Relaxed structures: amorphous In40Sn40Ga20 oxide

A learned potential made each cell by melting and quenching, and DFT then relaxed it at 0 K.

A cell of the glass, with its volume free (Ga8In14O63Sn15), relaxed in r2SCAN+rVV10:
100
Lattice="10.9178 0 0 0 10.9178 0 0 0 10.9178" pbc="T T T"
In 9.081 0.882 0.062
O 2.07 7.928 0.239
O 7.681 2.55 0.264
O 3.899 5.061 0.3
Sn 0.152 8.939 0.427
O 10.493 2.635 0.57
Sn 3.859 8.782 0.692
O 5.74 9.599 0.677
Sn 1.815 0.773 1.041
O 0.057 10.846 1.436
O 6.011 5.696 1.648
O 9.586 5.851 1.833
Sn 7.747 6.676 1.92
O 2.815 10.129 1.871
In 6.525 2.564 1.967
O 8.333 0.703 2.139
In 9.543 3.672 2.093
Sn 3.922 5.401 2.305
O 3.984 7.544 2.299
In 6.811 10.209 2.336
O 0.378 8.363 2.363
O 5.482 0.907 2.474
O 2.436 1.956 2.485
O 1.869 5.274 2.47
O 8.251 8.519 2.521
O 4.775 3.587 2.689
O 7.723 3.901 3.003
Sn 0.211 6.564 3.177
In 10.01 0.301 3.349
O 10.564 2.264 3.291
In 1.347 3.446 3.444
In 2.016 9.197 3.693
In 4.168 1.852 3.785
O 10.683 4.773 3.937
O 6.938 6.631 3.896
O 6.206 9.322 4.069
In 4.941 7.669 4.25
O 4.435 5.662 4.28
In 6.282 4.61 4.422
O 1.468 7.295 4.587
Sn 7.926 8.286 4.623
O 0.714 10.567 4.604
O 9.549 7.011 4.669
O 9.08 9.934 4.872
O 5.797 2.663 4.999
O 3.562 8.921 5.03
O 3.334 0.598 5.141
O 2.426 3.119 5.177
Sn 9.648 5.153 5.621
O 9.912 3.231 5.917
In 1.597 1.356 6.059
O 7.689 5.009 6.051
Sn 10.451 9.849 6.32
Ga 3.965 10.216 6.323
O 6.993 8.511 6.402
O 7.838 1.026 6.528
Ga 1.651 6.969 6.485
O 10.658 0.838 6.733
Ga 5.995 2.005 6.67
Ga 2.959 3.956 6.795
O 0.063 5.992 6.812
O 2.938 5.718 6.87
O 1.13 8.868 6.858
O 5.443 0.205 7.11
Sn 9.229 2.217 7.432
O 4.404 2.888 7.434
Sn 7.294 10.23 7.424
O 2.614 0.117 7.613
O 5.602 6.158 7.612
O 3.903 8.742 7.584
O 1.722 2.853 7.886
O 7.185 3.008 7.909
O 9.154 9.446 7.89
Sn 7.206 5.135 8.015
Ga 5.246 7.759 8.303
O 8.542 6.581 8.383
O 9.698 3.977 8.62
O 1.7 7.283 8.591
Sn 2.223 9.28 8.672
In 3.38 1.674 8.838
In 10.574 5.974 8.835
O 6.545 9 8.967
O 9.999 1.447 9.154
O 7.253 0.515 9.339
Sn 0.368 2.993 9.64
Sn 8.428 8.232 9.624
Ga 6.601 2.554 9.689
O 6.387 4.51 9.762
O 0.986 4.859 10.003
O 3.784 10.075 9.967
O 1.058 10.177 10.039
Ga 5.653 10.657 10.042
O 5.043 1.601 10.098
In 2.582 6.156 10.092
O 4.575 7.317 10.076
O 10.229 7.472 10.25
O 2.018 1.951 10.402
Ga 5.65 5.871 10.758
O 7.349 7.035 10.875
O 9.104 9.673 10.878

A cell of the glass, with its volume free (Ga8In14O63Sn15), relaxed in r2SCAN+rVV10:
100
Lattice="10.8701 0 0 0 10.8701 0 0 0 10.8701" pbc="T T T"
O 9.279 3.875 -0.001
O 7.859 6.275 0.041
O 3.649 9.158 0.121
Ga 3.633 7.363 0.19
In 7.932 1.162 0.26
O 8.782 8.81 0.31
In 2.234 4.534 0.353
Sn 4.751 2.648 0.489
O 5.472 7.362 0.483
Ga 5.124 10.236 0.538
O 9.812 0.438 0.822
In 9.504 6.967 1.067
O 6.204 4.517 1.175
O 6.874 10.469 1.205
O 1.956 0.386 1.451
O 3.143 6.138 1.478
O 3.134 3.047 1.606
O 0.745 4.72 1.788
Sn 9.974 3.611 1.856
In 0.698 9.758 2.033
O 5.742 1.984 2.116
O 8.374 2.267 2.08
Sn 5.922 6.398 2.175
Ga 7.935 9.335 2.293
O 4.644 10.166 2.418
O 7.524 7.522 2.577
O 10.47 6.865 2.823
Sn 6.949 3.457 2.929
O 9.704 9.426 2.906
In 2.168 1.716 3.027
O 0.031 2.336 3.009
O 8.638 4.7 3.002
In 1.634 6.29 3.029
O 2.045 8.412 2.977
In 9.533 0.675 3.377
O 4.626 7.223 3.631
Sn 5.748 0.549 3.664
O 5.817 4.989 3.662
O 7.581 10.635 3.673
Sn 3.753 9.042 3.794
O 0.769 10.86 3.91
O 3.917 1.131 4.287
O 6.551 2.281 4.527
O 2.731 5.22 4.495
In 9.502 6.035 4.484
O 1.791 2.596 4.893
O 5.339 9.676 4.883
O 9.311 1.797 5.093
Sn 4.592 5.707 5.143
In 0.616 9.153 5.054
Ga 0.004 2.772 5.235
O 0.751 7.088 5.163
O 10.818 4.619 5.302
O 2.701 9.274 5.528
O 7.78 4.509 5.896
In 3.49 2.289 6.018
O 6.068 6.8 6.054
O 8.837 7.11 6.093
Ga 6.711 3.066 6.183
Sn 1.535 5.508 6.227
Ga 6.099 8.641 6.207
O 4.959 3.9 6.297
O 10.08 9.926 6.353
O 3.414 6.265 6.779
O 7.482 9.844 6.753
In 9.188 0.894 6.969
O 4.71 0.834 7.226
O 2.212 0.952 7.211
O 10.562 2.481 7.204
Ga 9.016 8.632 7.195
Sn 3.335 10.12 7.205
Sn 7.572 5.916 7.265
O 7.261 1.776 7.377
O 2.386 3.774 7.371
O 5.007 9.122 7.626
O 0.555 6.038 7.941
Sn 6.351 0.066 8.068
O 7.622 7.698 8.205
In 4.051 4.998 8.319
Sn 1.241 2.292 8.361
O 8.734 4.839 8.59
O 2.18 9.232 8.566
O 6.148 5.221 8.688
O 10.21 8.634 8.685
O 8.616 0.287 9.053
Sn 1.066 7.614 9.181
Ga 10.419 4.929 9.345
O 0.703 0.701 9.497
O 2.791 6.498 9.649
O 0.894 3.685 9.762
O 6.207 9.977 9.778
O 3.864 3.835 10.004
In 7.083 8.086 10.126
Sn 10.068 10.138 10.072
Sn 7.4 4.477 10.19
O 6.611 2.571 10.287
In 2.357 10.66 10.391
O 0.03 6.365 10.46
O 4.273 0.854 10.575
O 0.785 9.027 10.867
